Relaxed structures: CaIn2O4

In CaIn2O4, one O atom in 16 (next to 2 Ca and 3 In) was replaced by N, F or P. All runs used one cell of 28 atoms, in which the atoms and the lattice relaxed.

N substituting for O (next to 2 Ca and 3 In) in CaIn2O4 (Cmcm), 1 in 16, spin-polarized, relaxed in r2SCAN:
28
Lattice="1.6081 5.3267 -0.0125 -6.4318 -0.0002 0.0004 3.2152 -0.0241 10.4031" pbc="T T T"
O -1.607 5.311 -0.007
In -3.216 3.89 0.745
In 0 3.893 0.733
O -4.834 2.424 1.16
O -1.598 2.422 1.157
Ca -3.211 1.18 2.613
Ca -0.004 1.182 2.608
O -3.22 4.882 2.578
O 0.006 4.865 2.583
O -1.629 2.441 4.017
O 1.634 2.453 4.029
In -3.212 3.932 4.436
In -0.002 3.896 4.444
O -1.603 5.311 5.146
O -0.004 0.045 5.16
In -1.6 1.42 5.966
In 1.596 1.414 5.98
N -3.221 2.829 6.395
O 0.001 2.904 6.365
O -1.591 0.416 7.816
O 1.588 0.397 7.82
Ca -1.587 4.139 7.806
Ca 1.584 4.118 7.821
O -0.001 2.862 9.233
O 3.216 2.857 9.184
In -1.606 1.397 9.65
In 1.604 1.391 9.646
O -1.609 5.287 10.379

N substituting for O (next to 2 Ca and 3 In) in CaIn2O4 (Cmcm), 1 in 16, spin-polarized, relaxed in PBEsol:
28
Lattice="1.6074 5.3247 -0.0108 -6.4295 -0.0001 -0.0001 3.2148 -0.0213 10.3465" pbc="T T T"
O -1.606 5.307 0
In -3.215 3.885 0.747
In 0.001 3.89 0.73
O -4.837 2.413 1.161
O -1.593 2.414 1.158
Ca -3.212 1.172 2.603
Ca -0.003 1.175 2.602
O -3.22 4.887 2.575
O 0.006 4.88 2.568
O -1.626 2.436 3.98
O 1.628 2.448 3.99
In -3.212 3.925 4.429
In -0.002 3.901 4.42
O -3.207 -0.007 5.124
O -0.006 0.056 5.133
In -1.604 1.434 5.938
In 1.603 1.426 5.95
O 0.002 2.916 6.339
N -3.218 2.844 6.372
O -1.588 0.402 7.772
O 1.588 0.384 7.776
Ca -1.588 4.142 7.761
Ca 1.586 4.121 7.769
O 3.216 2.86 9.116
O 0 2.868 9.176
In -1.603 1.396 9.595
In 1.603 1.392 9.592
O -1.608 5.282 10.322

N substituting for O (next to 2 Ca and 3 In) in CaIn2O4 (Cmcm), 1 in 16, spin-polarized, relaxed in HSE06:
28
Lattice="1.6063 5.3195 -0.0141 -6.4241 -0.0004 0.0004 3.2114 -0.0271 10.4097" pbc="T T T"
O -1.605 5.305 -0.011
In -3.212 3.885 0.742
In 0 3.888 0.732
O -1.597 2.424 1.149
O -4.827 2.427 1.152
Ca -3.207 1.174 2.614
Ca -0.005 1.175 2.603
O -3.216 4.873 2.573
O 0.006 4.85 2.585
O -1.628 2.44 4.028
O 1.636 2.455 4.042
In -3.206 3.926 4.428
In -0.002 3.886 4.446
O -1.604 5.294 5.15
O -0.001 0.039 5.168
In -1.596 1.415 5.969
In 1.591 1.408 5.984
N -3.218 2.812 6.395
O 0 2.891 6.361
O -1.589 0.42 7.821
O 1.586 0.401 7.826
Ca -1.585 4.138 7.81
Ca 1.583 4.117 7.829
O 3.212 2.848 9.199
O -0.001 2.853 9.244
In -1.604 1.396 9.655
In 1.603 1.389 9.653
O -1.607 5.279 10.385

F substituting for O (next to 2 Ca and 3 In) in CaIn2O4 (Cmcm), 1 in 16, relaxed in r2SCAN:
28
Lattice="1.6156 5.3272 -0.0012 -6.4566 -0.0017 -0.0014 3.2305 -0.0021 10.5231" pbc="T T T"
In -3.229 3.911 0.728
In -0.002 3.916 0.756
O -4.843 2.444 1.183
O -1.617 2.434 1.182
Ca -3.22 1.193 2.597
Ca -0.01 1.19 2.564
O -3.226 4.924 2.553
O -0.001 4.867 2.636
O -1.656 2.418 4.123
O 1.667 2.425 4.128
In -3.217 3.932 4.379
In 0.001 3.87 4.507
O -1.636 5.291 5.302
O 1.642 5.254 5.256
In -1.552 1.327 5.99
In 1.564 1.338 6.003
O 0.002 2.86 6.449
F -3.232 2.979 6.559
O -1.619 0.474 7.903
O 1.623 0.453 7.898
Ca -1.585 4.167 7.937
Ca 1.594 4.167 7.987
O 0.002 2.908 9.336
O 3.229 2.91 9.331
In -1.616 1.441 9.773
In 1.618 1.428 9.763
O 3.224 0.01 10.51
O 1.621 5.322 10.479

F substituting for O (next to 2 Ca and 3 In) in CaIn2O4 (Cmcm), 1 in 16, relaxed in PBEsol:
28
Lattice="1.6148 5.3247 -0.0002 -6.4533 -0.0018 -0.002 3.2298 -0.0004 10.4844" pbc="T T T"
In -3.227 3.907 0.726
In -0.002 3.912 0.756
O -4.839 2.436 1.189
O -1.617 2.425 1.188
Ca -0.01 1.182 2.549
O -3.223 4.936 2.543
Ca -3.219 1.191 2.586
O -0.002 4.879 2.629
O -1.656 2.413 4.099
O 1.669 2.419 4.105
In -3.214 3.929 4.362
In 0.001 3.865 4.489
O 1.642 5.251 5.235
O -1.635 5.289 5.284
In -1.55 1.327 5.967
In 1.563 1.341 5.981
O 0.002 2.866 6.432
F -3.23 2.987 6.544
O 1.624 0.443 7.869
O -1.617 0.463 7.872
Ca -1.584 4.17 7.908
Ca 1.595 4.172 7.964
O 0.002 2.914 9.293
O 3.229 2.917 9.292
In -1.614 1.443 9.737
In 1.618 1.431 9.727
O 1.621 5.318 10.436
O 3.223 0.013 10.474

F substituting for O (next to 2 Ca and 3 In) in CaIn2O4 (Cmcm), 1 in 16, relaxed in HSE06:
28
Lattice="1.6167 5.3234 -0.0001 -6.4581 -0.0027 -0.0024 3.2329 0 10.5283" pbc="T T T"
In -3.229 3.904 0.726
In -0.002 3.909 0.758
O -4.843 2.445 1.175
O -1.618 2.435 1.176
Ca -3.22 1.186 2.604
Ca -0.011 1.175 2.552
O -3.223 4.914 2.55
O -0.002 4.855 2.637
O -1.659 2.429 4.137
O 1.674 2.436 4.143
In -3.216 3.934 4.378
In 0.003 3.865 4.511
O 1.645 5.258 5.25
O -1.635 5.297 5.3
In -1.547 1.323 5.988
In 1.561 1.337 6.004
O 0.001 2.848 6.442
F -3.232 2.972 6.568
O -1.618 0.481 7.903
O 1.626 0.463 7.901
Ca -1.583 4.173 7.943
Ca 1.599 4.175 8.01
O 0.004 2.901 9.348
O 3.232 2.902 9.348
In -1.614 1.442 9.776
In 1.62 1.428 9.769
O 3.226 0.012 10.518
O 1.623 5.315 10.477

P substituting for O (next to 2 Ca and 3 In) in CaIn2O4 (Cmcm), 1 in 16, spin-polarized, relaxed in r2SCAN:
28
Lattice="1.6415 5.3842 0.0078 -6.5348 -0.0094 0.0196 3.2354 0.0299 10.6006" pbc="T T T"
In -3.266 3.898 0.795
In 0.013 3.914 0.813
O -4.889 2.439 1.212
O -1.627 2.433 1.173
O 0.039 4.906 2.63
O -3.265 4.965 2.57
Ca -3.237 1.158 2.723
Ca -0.01 1.201 2.675
O -1.59 2.48 3.99
O 1.672 2.51 4.084
In -3.178 3.966 4.359
In 0.024 3.921 4.544
O -3.228 0.022 5.068
O -0.049 0.126 5.131
In -1.622 1.407 5.986
In 1.47 1.32 6.094
O -0.065 2.912 6.452
P -3.391 2.994 6.652
O -1.648 0.523 7.996
O 1.559 0.436 8.055
Ca -1.585 4.334 8.214
Ca 1.52 4.315 8.318
O -0.04 2.93 9.48
O 3.248 2.934 9.478
In -1.662 1.471 9.885
In 1.607 1.455 9.872
O -1.643 5.361 10.564
O 1.6 5.36 10.59

P substituting for O (next to 2 Ca and 3 In) in CaIn2O4 (Cmcm), 1 in 16, spin-polarized, relaxed in PBEsol:
28
Lattice="1.6314 5.3786 0.0128 -6.5216 -0.0012 0.0164 3.2339 0.0343 10.5591" pbc="T T T"
In -3.266 3.897 0.795
In 0.001 3.913 0.817
O -4.892 2.437 1.209
O -1.631 2.425 1.18
O 0.027 4.92 2.628
O -3.27 4.975 2.566
Ca -3.236 1.157 2.72
Ca -0.011 1.201 2.669
O -1.595 2.477 3.978
O 1.644 2.487 4.036
In -3.2 3.955 4.344
In 0.014 3.92 4.53
O -3.227 0.045 5.053
O -0.05 0.132 5.112
In 1.513 1.32 6.038
In -1.593 1.413 5.979
O -0.028 2.927 6.443
P -3.345 3.015 6.639
O 1.562 0.436 8.009
O -1.636 0.518 7.972
Ca -1.59 4.355 8.215
Ca 1.517 4.317 8.273
O -0.041 2.945 9.436
O 3.234 2.943 9.427
In -1.661 1.483 9.844
In 1.597 1.462 9.827
O -1.649 5.364 10.52
O 1.594 5.358 10.546

P substituting for O (next to 2 Ca and 3 In) in CaIn2O4 (Cmcm), 1 in 16, spin-polarized, relaxed in HSE06:
28
Lattice="1.6372 5.3781 0.0024 -6.538 -0.0033 0.0218 3.2334 0.0174 10.5969" pbc="T T T"
In -3.272 3.896 0.789
In 0.01 3.905 0.804
O -4.896 2.448 1.198
O -1.631 2.441 1.161
O 0.038 4.89 2.62
O -3.271 4.958 2.564
Ca -3.234 1.147 2.732
Ca -0.01 1.188 2.677
O -1.596 2.479 3.99
O 1.689 2.523 4.098
In -3.165 3.965 4.35
In 0.028 3.911 4.539
O -0.05 0.129 5.139
O -1.58 5.381 5.059
In -1.636 1.401 5.982
In 1.44 1.324 6.111
O -0.08 2.894 6.43
P -3.405 2.982 6.648
O -1.654 0.517 7.995
O 1.554 0.431 8.058
Ca -1.598 4.332 8.213
Ca 1.513 4.31 8.319
O -0.046 2.916 9.479
O 3.242 2.912 9.469
In 1.601 1.445 9.871
In -1.67 1.465 9.877
O -1.653 5.349 10.555
O 1.592 5.344 10.58
